Relaxed structures from a DFT study of an O vacancy holding one H in amorphous In-Zn oxide (In:Zn = 1:3)

They can include metastable forms and reference structures, such as a clean host or a free molecule. Learned potentials proposed many of the starting structures, and made any amorphous part.

A periodic cell (HIn18O80Zn54, charge +1), relaxed in r2SCAN:
153
Lattice="12.3602 0 0 0 12.3602 0 0 0 12.3602" pbc="T T T"
O 11.05 9.928 0.088
O 1.006 8.01 0.35
O 4.971 6.971 0.354
Zn 0.629 9.989 0.413
Zn 3.574 1.564 0.51
O 6.88 4.336 0.833
O 2.905 4.973 0.814
O 11.504 3.308 0.947
In 1.224 3.644 0.904
O 3.871 11.941 0.911
O 6.563 0.804 0.983
O 1.579 1.481 1.013
Zn 8.893 4.016 1.01
Zn 11.514 6.951 1.021
Zn 2.004 6.611 1.343
Zn 3.96 8.599 1.281
Zn 8.43 0.243 1.45
Zn 6.175 5.995 1.513
O 8.795 8.517 1.468
O 10.359 12.247 1.473
O 9.781 5.616 1.566
Zn 6.406 2.61 1.748
Zn 10.885 1.7 1.812
O 4.486 2.476 1.824
O 8.877 2.26 1.897
Zn 10.337 9.819 1.911
Zn 2.183 12.04 1.875
O 0.377 5.582 1.968
O 5.154 9.75 2.237
O 0.965 10.631 2.231
In 5.476 11.873 2.304
Zn 3.778 4.105 2.417
In 7.079 9.118 2.417
Zn 11.112 4.553 2.53
O 2.701 7.886 2.63
O 11.363 8.139 2.591
O 7.543 11.246 2.577
Zn 9.038 6.912 2.709
Zn 0.883 8.713 2.686
O 6.998 6.963 2.939
O 1.965 3.615 2.964
H 4.714 4.927 3.482
O 11.822 1.737 3.572
Zn 1.404 1.926 3.642
O 2.323 0.251 3.728
O 6.644 2.385 3.812
Zn 1.397 5.285 3.769
O 10.21 10.448 3.771
In 8.682 2.492 3.972
Zn 11.059 12.263 3.95
O 10.068 3.964 4.097
Zn 1.46 10.894 4.38
Zn 8.411 11.137 4.381
O 5.2 12.146 4.413
Zn 5.509 3.772 4.53
O 7.241 9.299 4.526
O 9.321 0.654 4.649
O 9.444 7.076 4.635
Zn 2.587 8.132 4.696
In 10.991 8.648 4.685
O 0.724 9.022 4.677
Zn 3.591 0.849 5.016
O 12.256 4.988 4.97
Zn 11.769 3.071 5.115
O 2.493 6.212 5.14
O 3.244 9.927 5.105
In 7.244 7.291 5.176
Zn 10.394 5.506 5.282
In 5.435 10.126 5.259
O 6.448 5.243 5.447
O 0.013 11.887 5.411
O 4.524 2.505 5.683
O 1.537 2.582 5.702
Zn 4.415 6.121 5.682
In 6.375 1.056 5.771
O 5.247 7.85 5.814
O 7.325 11.503 6.041
Zn 0.776 5.868 6.443
Zn 9.556 1.255 6.523
O 7.897 2.463 6.453
O 10.067 9.358 6.5
O 2.809 0.131 6.695
Zn 11.432 10.739 6.69
In 0.792 0.941 6.759
O 11.915 7.309 6.816
O 11.291 2.227 6.857
In 2.997 3.523 6.917
In 7.838 4.736 6.933
O 9.872 4.958 7.078
O 7.979 7.01 7.219
In 2.857 10.369 7.164
Zn 8.662 10.592 7.198
Zn 10.009 7.469 7.312
O 4.161 5.264 7.429
O 4.978 10.174 7.355
O 10.078 11.986 7.456
O 0.766 10.333 7.58
O 2.753 8.169 7.733
Zn 4.811 8.239 7.709
O 5.86 0.784 7.915
O 1.504 4.861 7.926
Zn 0.71 8.367 7.893
Zn 10.604 3.551 8.195
Zn 3.897 0.598 8.273
Zn 2.782 6.351 8.425
Zn 7.254 2.164 8.498
Zn 6.12 11.253 8.488
O 3.325 2.451 8.678
O 6.985 4.197 8.716
O 7.675 10.026 8.77
O 0.613 0.783 8.903
Zn 5.426 5.394 8.876
O 9.31 2.026 8.972
In 10.821 0.545 9.163
O 9.853 7.782 9.236
In 7.691 7.857 9.206
O 3.032 11.316 9.192
O 5.567 7.369 9.273
In 0.924 11.004 9.584
O 11.28 4.545 9.779
Zn 0.928 4.818 9.833
O 0.672 8.804 9.857
Zn 1.911 1.953 9.972
O 11.152 10.985 9.997
Zn 4.674 2.649 10.164
Zn 10.046 5.953 10.238
O 2.396 6.2 10.355
O 6.644 2.174 10.487
O 5.731 11.377 10.525
O 5.037 4.516 10.611
In 11.053 8.89 10.582
O 8.11 6.178 10.719
Zn 7.62 10.577 10.713
Zn 8.768 1.692 10.894
O 3.551 1.238 10.987
In 7.172 4.305 10.985
Zn 2.05 8.029 11.025
O 1.05 3.302 11.09
O 11.18 1.213 11.199
Zn 5.391 8.193 11.18
O 7.296 8.752 11.229
In 3.689 11.255 11.226
Zn 11.156 3.272 11.328
O 8.518 12.174 11.39
Zn 6.355 0.539 11.488
O 9.102 3.47 11.499
Zn 3.856 5.627 11.632
O 3.671 9.121 11.632
O 1.419 11.402 11.616
O 10.588 7.165 11.717
Zn 10.42 11.705 11.914
Zn 0.496 0.757 12.011
Zn 8.645 7.546 12.145

A periodic cell (HIn18O80Zn54, charge +1), relaxed in HSE06:
153
Lattice="12.3602 0 0 0 12.3602 0 0 0 12.3602" pbc="T T T"
O 11.04 9.943 0.068
O 4.963 6.965 0.353
O 1.003 8.023 0.353
Zn 0.617 10.006 0.403
Zn 3.573 1.552 0.516
O 6.881 4.343 0.824
O 2.879 4.97 0.811
O 11.509 3.305 0.945
In 1.217 3.638 0.908
O 3.875 11.934 0.915
O 6.552 0.793 0.989
O 1.581 1.486 1.01
Zn 8.884 4.021 0.998
Zn 11.504 6.959 1.021
Zn 1.98 6.608 1.342
Zn 3.959 8.595 1.281
O 10.344 12.257 1.449
Zn 8.42 0.246 1.456
Zn 6.172 5.997 1.517
O 8.771 8.523 1.469
O 9.775 5.618 1.567
Zn 10.872 1.703 1.822
O 4.494 2.505 1.796
Zn 6.407 2.607 1.75
O 8.869 2.27 1.904
Zn 10.316 9.835 1.891
Zn 2.184 12.05 1.88
O 0.364 5.59 1.977
O 5.168 9.745 2.219
O 0.972 10.635 2.222
In 5.48 11.853 2.299
Zn 3.755 4.098 2.418
In 7.075 9.112 2.438
Zn 11.103 4.553 2.522
O 2.687 7.884 2.622
O 11.343 8.163 2.575
O 7.535 11.236 2.576
Zn 9.031 6.917 2.706
Zn 0.871 8.724 2.67
O 6.997 6.964 2.946
O 1.946 3.615 2.961
H 4.706 4.919 3.508
O 11.817 1.74 3.578
O 2.326 0.258 3.731
Zn 1.398 1.929 3.663
O 6.657 2.377 3.822
Zn 1.373 5.274 3.783
O 10.197 10.47 3.761
In 8.682 2.494 3.969
Zn 11.056 12.275 3.986
O 10.055 3.963 4.093
Zn 1.46 10.894 4.38
Zn 8.399 11.154 4.374
O 5.21 12.126 4.41
O 7.214 9.291 4.535
Zn 5.54 3.761 4.561
O 9.449 7.09 4.633
In 10.965 8.677 4.647
O 9.32 0.675 4.658
Zn 2.552 8.132 4.682
O 0.692 9.021 4.664
Zn 3.6 0.828 5.025
O 12.242 4.975 4.985
Zn 11.743 3.067 5.122
O 2.479 6.214 5.138
O 3.234 9.915 5.121
In 7.244 7.289 5.186
Zn 10.382 5.507 5.28
In 5.421 10.117 5.262
O 0.026 11.892 5.423
O 6.484 5.243 5.451
O 4.534 2.491 5.692
O 1.558 2.575 5.72
Zn 4.392 6.136 5.684
In 6.38 1.042 5.776
O 5.255 7.841 5.819
O 7.34 11.508 6.039
Zn 9.552 1.255 6.542
O 7.88 2.448 6.468
Zn 0.763 5.844 6.459
O 10.087 9.364 6.476
O 2.805 0.116 6.699
Zn 11.453 10.737 6.703
In 0.803 0.945 6.76
O 11.302 2.217 6.862
In 3.013 3.511 6.924
In 7.841 4.742 6.943
O 11.931 7.282 6.884
O 9.86 4.931 7.064
O 7.993 7.016 7.219
In 2.859 10.364 7.172
Zn 8.676 10.596 7.202
Zn 10.025 7.506 7.319
O 4.971 10.175 7.343
O 4.169 5.252 7.421
O 10.094 11.983 7.461
O 0.783 10.328 7.592
Zn 4.81 8.241 7.708
O 2.764 8.162 7.751
O 5.861 0.77 7.908
O 1.524 4.843 7.933
Zn 0.728 8.367 7.915
Zn 10.605 3.55 8.197
Zn 3.898 0.59 8.268
Zn 2.79 6.334 8.43
Zn 7.25 2.166 8.486
Zn 6.119 11.244 8.482
O 3.344 2.445 8.674
O 6.991 4.2 8.713
O 7.672 10.018 8.758
O 0.624 0.78 8.893
Zn 5.435 5.396 8.873
O 9.335 2.009 8.96
In 10.845 0.542 9.154
O 9.849 7.81 9.245
In 7.697 7.854 9.203
O 3.036 11.309 9.199
O 5.582 7.368 9.264
In 0.934 11.008 9.585
O 11.283 4.549 9.784
Zn 0.93 4.814 9.837
O 0.674 8.822 9.877
Zn 1.934 1.96 9.965
O 11.169 10.989 9.982
Zn 4.691 2.648 10.164
Zn 10.053 5.969 10.238
O 2.399 6.202 10.361
O 6.659 2.175 10.479
O 5.725 11.377 10.526
O 5.052 4.516 10.61
In 11.061 8.901 10.579
O 8.112 6.173 10.704
Zn 7.605 10.573 10.696
Zn 8.77 1.696 10.865
O 3.57 1.239 10.986
In 7.18 4.308 10.979
Zn 2.053 8.032 11.03
O 1.058 3.292 11.094
O 11.187 1.209 11.184
Zn 5.393 8.183 11.178
O 7.299 8.744 11.212
In 3.694 11.256 11.228
Zn 11.155 3.266 11.326
O 8.502 12.176 11.372
Zn 6.37 0.538 11.486
O 9.098 3.47 11.492
Zn 3.853 5.606 11.636
O 3.678 9.129 11.63
O 1.425 11.412 11.607
O 10.585 7.187 11.711
Zn 10.402 11.717 11.895
Zn 0.502 0.763 12.006
Zn 8.65 7.563 12.131

A periodic cell (HIn18O80Zn54, charge -1), relaxed in r2SCAN:
153
Lattice="12.3602 0 0 0 12.3602 0 0 0 12.3602" pbc="T T T"
O 11.047 10.008 0.027
O 4.991 7.007 0.372
O 0.998 8.108 0.423
Zn 0.613 10.086 0.381
Zn 3.572 1.608 0.555
O 6.822 4.302 0.811
O 2.875 4.972 0.802
O 11.48 3.218 0.929
In 1.186 3.684 0.92
Zn 11.526 7.039 0.9
O 6.54 0.885 1.047
Zn 8.802 3.972 1.029
O 3.868 11.944 0.963
O 1.58 1.513 1.058
Zn 3.959 8.572 1.34
O 8.761 8.604 1.409
O 10.274 12.238 1.45
O 9.688 5.594 1.49
Zn 1.934 6.549 1.487
Zn 8.387 0.342 1.573
O 0.247 5.588 1.632
Zn 5.977 5.889 1.681
Zn 6.264 2.68 1.83
Zn 10.273 9.953 1.83
Zn 10.874 1.672 1.9
Zn 2.15 12.084 1.88
O 8.907 2.286 1.993
O 4.355 2.446 2.005
O 0.919 10.683 2.245
Zn 11.111 4.596 2.392
In 7.08 9.137 2.445
In 5.444 11.918 2.353
Zn 3.714 4.173 2.523
O 11.275 8.214 2.469
O 5.081 9.713 2.515
Zn 9.025 6.937 2.606
O 2.648 7.896 2.643
Zn 0.828 8.739 2.597
O 7.49 11.26 2.591
H 5.005 5.152 2.84
O 7.028 7.017 2.892
O 1.814 3.764 2.995
O 11.916 1.673 3.578
Zn 1.518 1.974 3.633
O 2.388 0.256 3.736
O 10.12 10.515 3.742
O 6.607 2.408 3.839
O 10.219 3.959 4.037
Zn 11.052 12.279 4.003
In 8.633 2.658 4.052
Zn 1.777 5.232 4.341
Zn 1.458 10.867 4.338
Zn 8.335 11.153 4.421
In 10.852 8.694 4.524
O 5.259 11.997 4.468
O 9.308 0.737 4.564
O 9.475 7.05 4.561
O 0.553 8.988 4.626
O 7.212 9.283 4.58
Zn 2.214 7.924 4.748
Zn 5.512 3.789 4.762
O 3.681 4.541 4.905
In 5.147 9.805 4.908
Zn 3.659 0.749 5.056
Zn 11.834 3.031 5.065
In 7.233 7.176 5.113
O 3.029 9.781 5.092
O 0.023 4.961 5.151
O 6.973 5.041 5.213
Zn 10.473 5.518 5.169
O 0.063 11.851 5.393
Zn 3.846 6.341 5.625
In 6.451 1.024 5.747
O 1.607 2.53 5.699
O 5.232 7.673 5.716
O 4.697 2.237 5.849
O 7.591 11.635 6.2
O 8.001 2.451 6.446
Zn 9.596 1.176 6.465
O 10.177 9.294 6.46
O 2.842 0.052 6.722
In 0.849 0.916 6.74
Zn 11.586 10.63 6.653
O 11.334 2.203 6.841
In 3.162 3.524 6.807
In 7.997 4.721 6.958
O 10.059 4.966 7.049
Zn 0.248 5.466 6.979
O 5.031 10.065 7.101
O 8.022 6.974 7.196
O 11.954 7.196 7.201
In 2.926 10.316 7.184
Zn 10.038 7.453 7.313
Zn 8.898 10.539 7.252
O 10.261 11.96 7.4
O 4.16 5.387 7.451
Zn 4.873 8.152 7.624
O 0.849 10.263 7.611
O 5.957 0.713 7.945
O 2.838 8.152 7.854
Zn 6.38 11.181 7.897
Zn 0.837 8.313 8.024
O 1.561 4.706 8.078
Zn 10.629 3.49 8.209
Zn 4.004 0.561 8.252
Zn 7.269 2.147 8.48
Zn 2.775 6.296 8.508
O 3.424 2.43 8.625
O 7.016 4.188 8.682
O 7.725 10.002 8.697
Zn 5.463 5.41 8.84
O 0.678 0.785 8.885
O 9.348 2.022 8.947
In 10.885 0.56 9.125
In 7.694 7.846 9.183
O 9.831 7.829 9.223
O 3.103 11.299 9.205
O 5.597 7.388 9.258
In 0.986 11.024 9.589
O 11.285 4.543 9.803
Zn 1.991 1.976 9.899
O 11.2 10.998 9.921
Zn 0.959 4.783 9.97
O 0.718 8.855 9.96
Zn 4.698 2.672 10.15
Zn 10.059 5.982 10.221
O 2.361 6.209 10.435
O 6.647 2.195 10.479
In 11.046 8.951 10.536
O 5.038 4.556 10.589
Zn 7.513 10.615 10.604
O 8.12 6.168 10.686
O 5.72 11.385 10.716
Zn 8.752 1.691 10.85
O 3.574 1.301 11.033
In 7.159 4.318 10.998
O 1.05 3.198 11.11
Zn 2.065 8.04 11.132
O 11.185 1.206 11.163
Zn 5.39 8.212 11.185
O 7.289 8.766 11.17
In 3.714 11.278 11.261
O 8.505 12.184 11.277
Zn 11.1 3.262 11.35
Zn 6.374 0.579 11.541
O 9.076 3.448 11.503
O 1.446 11.491 11.617
Zn 3.881 5.643 11.684
O 10.541 7.239 11.663
O 3.683 9.141 11.707
Zn 10.369 11.771 11.876
Zn 0.541 0.894 11.964
Zn 8.603 7.58 12.112

A periodic cell (HIn18O80Zn54, charge -1), relaxed in HSE06:
153
Lattice="12.3602 0 0 0 12.3602 0 0 0 12.3602" pbc="T T T"
O 11.032 10.023 0.015
O 4.989 7.005 0.37
O 0.988 8.119 0.417
Zn 0.599 10.099 0.376
Zn 3.568 1.593 0.558
O 6.825 4.302 0.804
O 2.859 4.965 0.791
O 11.485 3.212 0.925
In 1.18 3.682 0.92
Zn 11.523 7.048 0.899
Zn 8.798 3.974 1.019
O 3.869 11.935 0.97
O 6.536 0.87 1.064
O 1.581 1.52 1.054
Zn 3.956 8.566 1.342
O 8.74 8.599 1.418
O 10.265 12.246 1.447
O 9.682 5.594 1.499
Zn 1.917 6.546 1.468
Zn 8.382 0.343 1.593
O 0.238 5.583 1.612
Zn 5.981 5.889 1.683
Zn 6.271 2.674 1.836
Zn 10.259 9.948 1.823
Zn 10.865 1.677 1.908
Zn 2.151 12.096 1.888
O 8.9 2.294 2
O 4.366 2.458 1.984
O 0.928 10.685 2.236
In 5.449 11.892 2.345
Zn 11.106 4.594 2.384
Zn 3.704 4.166 2.502
O 11.267 8.225 2.466
In 7.078 9.125 2.469
O 5.09 9.702 2.515
Zn 9.022 6.935 2.618
O 2.633 7.888 2.629
Zn 0.825 8.747 2.591
O 7.485 11.242 2.591
H 5.004 5.149 2.85
O 7.029 7.015 2.91
O 1.809 3.765 2.987
O 11.908 1.679 3.585
Zn 1.509 1.982 3.648
O 2.385 0.266 3.741
O 10.117 10.519 3.742
O 6.626 2.413 3.853
O 10.204 3.96 4.037
Zn 11.05 12.284 4.025
In 8.642 2.649 4.051
Zn 1.779 5.211 4.348
Zn 1.457 10.871 4.336
Zn 8.331 11.151 4.415
In 10.847 8.705 4.512
O 5.268 11.986 4.455
O 9.31 0.747 4.576
O 9.487 7.061 4.572
O 0.537 8.995 4.619
O 7.192 9.277 4.59
Zn 2.199 7.929 4.748
Zn 5.525 3.787 4.773
O 3.691 4.52 4.916
In 5.133 9.796 4.906
Zn 3.669 0.725 5.062
Zn 11.816 3.031 5.076
O 0.011 4.953 5.148
In 7.228 7.179 5.124
O 3.026 9.785 5.099
O 6.969 5.058 5.24
Zn 10.457 5.506 5.183
O 0.07 11.861 5.403
Zn 3.851 6.323 5.63
In 6.456 1.024 5.743
O 1.62 2.527 5.715
O 5.231 7.671 5.712
O 4.708 2.218 5.851
O 7.6 11.643 6.191
O 10.188 9.303 6.446
Zn 9.592 1.181 6.484
O 7.987 2.443 6.456
O 2.837 0.041 6.726
In 0.857 0.921 6.739
Zn 11.597 10.635 6.659
O 11.343 2.197 6.845
In 3.182 3.515 6.804
Zn 0.296 5.497 6.949
In 7.987 4.731 6.968
O 10.031 4.947 7.047
O 5.017 10.063 7.087
O 8.023 6.983 7.201
O 11.953 7.191 7.238
In 2.924 10.315 7.187
Zn 10.04 7.483 7.322
Zn 8.912 10.544 7.26
O 10.27 11.961 7.408
O 4.168 5.374 7.461
Zn 4.865 8.151 7.617
O 0.859 10.267 7.618
Zn 6.387 11.168 7.848
O 5.96 0.698 7.937
O 2.838 8.152 7.863
Zn 0.841 8.323 8.034
O 1.569 4.71 8.078
Zn 4.008 0.556 8.246
Zn 10.626 3.492 8.209
Zn 7.263 2.146 8.467
Zn 2.787 6.287 8.513
O 3.44 2.429 8.616
O 7.021 4.187 8.681
O 7.718 10.001 8.685
Zn 5.475 5.414 8.848
O 0.683 0.782 8.874
O 9.369 2.003 8.935
In 10.904 0.552 9.123
O 5.608 7.394 9.249
In 7.696 7.849 9.184
O 9.824 7.856 9.233
O 3.102 11.293 9.211
In 0.993 11.027 9.587
O 11.281 4.546 9.81
Zn 2.008 1.982 9.884
O 11.216 10.998 9.909
Zn 0.955 4.78 9.964
O 0.712 8.869 9.967
Zn 4.708 2.672 10.152
Zn 10.06 5.996 10.223
O 2.364 6.213 10.437
O 6.658 2.193 10.475
In 11.051 8.962 10.536
O 5.053 4.553 10.593
Zn 7.492 10.617 10.585
O 8.117 6.162 10.675
Zn 8.751 1.694 10.82
O 5.709 11.381 10.76
O 3.583 1.303 11.03
In 7.165 4.316 10.997
O 1.056 3.189 11.106
Zn 2.062 8.045 11.13
O 11.189 1.199 11.153
Zn 5.391 8.212 11.185
O 7.292 8.763 11.155
Zn 11.096 3.255 11.347
In 3.711 11.276 11.265
O 8.493 12.188 11.263
O 9.072 3.445 11.497
Zn 6.389 0.579 11.55
O 1.448 11.498 11.607
Zn 3.881 5.634 11.683
O 10.537 7.259 11.659
O 3.683 9.146 11.706
Zn 10.35 11.786 11.875
Zn 0.552 0.904 11.953
Zn 8.604 7.592 12.103

A periodic cell (In18O81Zn54), relaxed in r2SCAN:
153
Lattice="12.3602 0 0 0 12.3602 0 0 0 12.3602" pbc="T T T"
O 11.06 9.963 0.06
O 0.994 8.01 0.378
Zn 0.628 9.995 0.406
Zn 3.563 1.547 0.534
O 4.937 6.96 0.468
O 2.829 4.964 0.785
O 11.48 3.279 0.935
In 1.184 3.62 0.885
O 6.772 4.353 0.904
O 6.542 0.854 1.024
O 1.56 1.461 1.011
Zn 8.77 4.011 1.04
Zn 11.498 6.986 1
O 3.879 11.907 0.968
Zn 1.985 6.6 1.389
Zn 3.976 8.577 1.401
O 8.764 8.597 1.429
O 10.294 12.225 1.442
Zn 8.393 0.299 1.512
O 9.712 5.611 1.518
Zn 10.865 1.673 1.837
Zn 6.296 2.648 1.787
O 8.899 2.273 1.937
O 4.39 2.405 1.943
Zn 5.901 5.897 1.894
Zn 10.293 9.925 1.866
Zn 2.163 12.049 1.882
O 0.298 5.613 1.973
O 0.932 10.651 2.243
In 5.447 11.951 2.38
Zn 3.644 4.068 2.453
Zn 11.041 4.54 2.457
O 11.299 8.21 2.521
In 7.101 9.171 2.482
Zn 8.997 6.928 2.643
O 5.091 9.736 2.561
O 7.49 11.289 2.625
O 2.63 7.89 2.685
Zn 0.828 8.728 2.673
O 1.823 3.613 2.959
O 7.027 7.065 2.96
O 4.776 5.17 3.506
O 11.832 1.693 3.574
O 2.369 0.247 3.737
Zn 1.415 1.903 3.677
O 6.629 2.282 3.822
Zn 1.237 5.276 3.769
O 10.123 10.498 3.767
In 8.645 2.541 4.012
Zn 11.038 12.264 4.007
O 10.082 3.955 4.067
Zn 1.429 10.901 4.357
Zn 8.338 11.176 4.468
O 5.214 12.066 4.5
O 9.318 0.687 4.627
Zn 5.685 3.813 4.613
O 9.459 7.069 4.585
In 10.857 8.684 4.589
O 7.237 9.345 4.622
O 0.557 9.035 4.679
Zn 2.308 8.092 4.8
In 5.18 9.869 4.935
Zn 3.612 0.84 5.061
Zn 11.719 3.018 5.1
O 12.205 4.919 5.064
O 3.057 9.866 5.095
Zn 4.241 6.089 5.216
O 2.276 6.206 5.152
In 7.272 7.243 5.171
O 6.997 5.105 5.261
Zn 10.358 5.492 5.255
O 0.047 11.892 5.414
O 1.605 2.549 5.711
O 4.592 2.498 5.684
O 5.204 7.704 5.653
In 6.381 1.073 5.767
O 7.561 11.679 6.253
Zn 9.522 1.165 6.539
O 7.935 2.443 6.482
Zn 0.738 5.742 6.542
O 10.177 9.28 6.519
O 2.846 0.111 6.736
Zn 11.564 10.651 6.666
In 0.826 0.939 6.778
O 11.302 2.199 6.865
In 3.085 3.503 6.905
In 7.947 4.721 7.009
O 9.974 5.008 7.125
O 12.005 7.192 7.085
O 5.028 10.068 7.118
O 4.23 5.298 7.213
O 8.002 7.009 7.231
In 2.927 10.353 7.193
Zn 8.872 10.52 7.269
Zn 10.089 7.38 7.361
O 10.239 11.95 7.44
Zn 4.856 8.129 7.565
O 0.846 10.295 7.611
O 2.809 8.146 7.715
O 5.869 0.767 7.909
Zn 6.358 11.217 7.921
O 1.601 4.778 7.982
Zn 0.8 8.335 7.996
Zn 10.667 3.541 8.196
Zn 3.951 0.543 8.341
Zn 2.851 6.312 8.37
Zn 7.25 2.152 8.503
O 3.38 2.423 8.678
O 6.975 4.184 8.724
O 7.695 10.004 8.719
Zn 5.401 5.369 8.78
O 0.656 0.783 8.919
O 9.328 2.02 8.972
In 10.857 0.558 9.158
O 5.548 7.341 9.223
In 7.668 7.843 9.194
O 3.078 11.271 9.217
O 9.833 7.802 9.256
In 0.958 11.009 9.599
O 11.286 4.547 9.808
Zn 0.958 4.823 9.86
O 0.71 8.834 9.934
Zn 1.944 1.97 9.966
O 11.181 10.992 9.978
Zn 4.678 2.656 10.182
Zn 10.041 5.962 10.251
O 2.424 6.217 10.327
O 6.626 2.195 10.503
O 5.007 4.552 10.573
In 11.055 8.905 10.573
Zn 7.49 10.599 10.62
O 5.698 11.393 10.644
O 8.101 6.173 10.716
Zn 8.732 1.7 10.877
O 3.551 1.252 11.018
In 7.117 4.339 11.026
O 1.052 3.287 11.086
Zn 2.077 8.011 11.078
O 11.177 1.216 11.196
Zn 5.375 8.138 11.232
O 7.249 8.743 11.187
Zn 11.095 3.272 11.337
In 3.714 11.225 11.268
O 8.488 12.175 11.316
Zn 6.351 0.556 11.524
O 9.044 3.47 11.524
O 1.449 11.408 11.634
Zn 3.858 5.642 11.664
O 10.56 7.192 11.716
O 3.683 9.101 11.73
Zn 10.358 11.714 11.872
Zn 0.491 0.755 11.99
Zn 8.601 7.573 12.132

A periodic cell (HIn18O80Zn54, charge +1), relaxed in r2SCAN:
153
Lattice="12.3602 0 0 0 12.3602 0 0 0 12.3602" pbc="T T T"
O 11.125 9.976 0.061
O 5 6.921 0.293
O 1.076 7.969 0.436
Zn 3.607 1.533 0.479
Zn 0.689 9.957 0.47
O 6.845 4.285 0.773
O 2.937 4.938 0.79
O 11.604 3.276 0.934
In 1.325 3.584 0.947
O 3.923 11.896 0.878
O 6.585 0.832 0.962
O 1.61 1.429 1.045
Zn 8.82 3.984 0.98
Zn 11.572 6.998 1.021
Zn 4.088 8.588 1.155
Zn 2.073 6.549 1.407
O 8.815 8.524 1.422
O 10.36 12.256 1.415
Zn 8.446 0.306 1.47
O 9.772 5.573 1.498
Zn 5.888 5.777 1.72
Zn 10.938 1.685 1.844
Zn 6.302 2.623 1.756
Zn 10.334 9.887 1.826
O 8.972 2.27 1.907
O 4.398 2.406 1.882
Zn 2.241 12.008 1.867
O 0.393 5.621 2.073
O 5.16 9.717 2.297
O 1.079 10.563 2.304
In 5.49 11.875 2.296
Zn 11.124 4.533 2.412
In 7.11 9.118 2.415
Zn 3.926 4.173 2.511
O 11.436 8.246 2.51
O 7.549 11.254 2.54
Zn 8.918 6.827 2.587
O 2.849 7.909 2.57
O 6.945 6.969 2.849
Zn 1.001 8.652 2.807
O 2.053 3.655 3.005
O 11.945 1.699 3.562
Zn 1.534 1.922 3.614
O 2.422 0.24 3.711
O 10.204 10.546 3.687
O 6.666 2.338 3.799
Zn 1.324 5.205 3.87
In 8.678 2.568 3.966
O 10.207 3.909 4.047
Zn 11.148 12.28 3.987
Zn 3.7 8.084 4.284
Zn 8.435 11.226 4.32
Zn 5.579 3.93 4.416
Zn 1.59 10.852 4.371
O 5.26 12.119 4.412
O 9.451 7.046 4.503
In 10.796 8.713 4.492
O 7.388 9.25 4.52
O 9.386 0.705 4.586
O 0.546 8.951 4.757
Zn 3.669 0.866 4.998
O 2.538 6.414 4.966
Zn 11.825 3.029 5.077
Zn 10.395 5.513 5.106
In 7.177 7.173 5.066
O 3.238 9.884 5.069
O 12.296 4.999 5.175
O 7.011 5.056 5.171
In 5.628 10.182 5.313
O 0.123 11.822 5.405
O 5.205 7.908 5.525
O 4.622 2.524 5.638
H 3.167 6.013 5.599
In 6.414 1.117 5.725
O 1.607 2.571 5.685
Zn 1.347 7.682 5.901
O 7.387 11.514 6.005
O 10.147 9.306 6.442
Zn 9.626 1.212 6.469
O 8.008 2.434 6.461
O 2.866 0.087 6.663
In 0.863 0.929 6.731
Zn 11.556 10.645 6.666
O 11.352 2.206 6.852
In 3.106 3.507 6.865
In 8.033 4.724 6.916
O 10.144 4.992 7.077
Zn 12.326 5.264 7.096
O 8.047 6.968 7.145
O 12.114 7.202 7.102
In 2.902 10.327 7.135
Zn 8.733 10.573 7.147
O 4.106 5.321 7.292
Zn 10.075 7.502 7.281
Zn 4.771 7.994 7.438
O 5.004 10.029 7.35
O 10.172 11.936 7.38
O 2.631 8.017 7.525
O 0.824 10.223 7.653
O 5.909 0.727 7.864
O 1.484 4.671 8.048
Zn 3.954 0.561 8.235
Zn 10.588 3.44 8.269
Zn 0.711 8.324 8.29
Zn 2.75 6.215 8.392
Zn 7.273 2.143 8.451
Zn 6.126 11.182 8.457
O 3.391 2.409 8.632
O 7.048 4.191 8.638
Zn 5.421 5.318 8.703
O 7.727 9.995 8.697
O 0.661 0.757 8.871
O 9.356 1.989 8.95
In 10.861 0.503 9.112
O 5.575 7.319 9.107
In 7.706 7.821 9.12
O 9.905 7.774 9.209
O 3.079 11.28 9.165
In 0.975 11.034 9.62
O 11.322 4.526 9.794
Zn 1.966 1.94 9.919
O 11.184 10.965 9.947
Zn 0.997 4.758 9.971
Zn 4.714 2.614 10.132
O 0.726 8.867 10.091
Zn 10.087 5.946 10.25
O 2.406 6.195 10.338
O 6.682 2.162 10.43
O 5.05 4.504 10.498
O 5.777 11.372 10.485
In 11.023 8.914 10.605
Zn 7.648 10.546 10.647
O 8.143 6.162 10.658
Zn 8.788 1.685 10.866
In 7.172 4.31 10.942
O 3.589 1.21 10.963
O 11.226 1.196 11.148
O 1.108 3.205 11.131
Zn 2.124 7.974 11.138
Zn 5.42 8.079 11.065
O 7.307 8.713 11.134
In 3.745 11.238 11.197
O 8.543 12.155 11.3
Zn 11.174 3.243 11.352
Zn 6.417 0.524 11.466
O 9.125 3.458 11.466
Zn 3.903 5.57 11.607
O 3.745 9.099 11.569
O 10.605 7.173 11.724
O 1.468 11.399 11.652
Zn 10.441 11.739 11.873
Zn 0.535 0.774 12.002
Zn 8.622 7.525 12.108
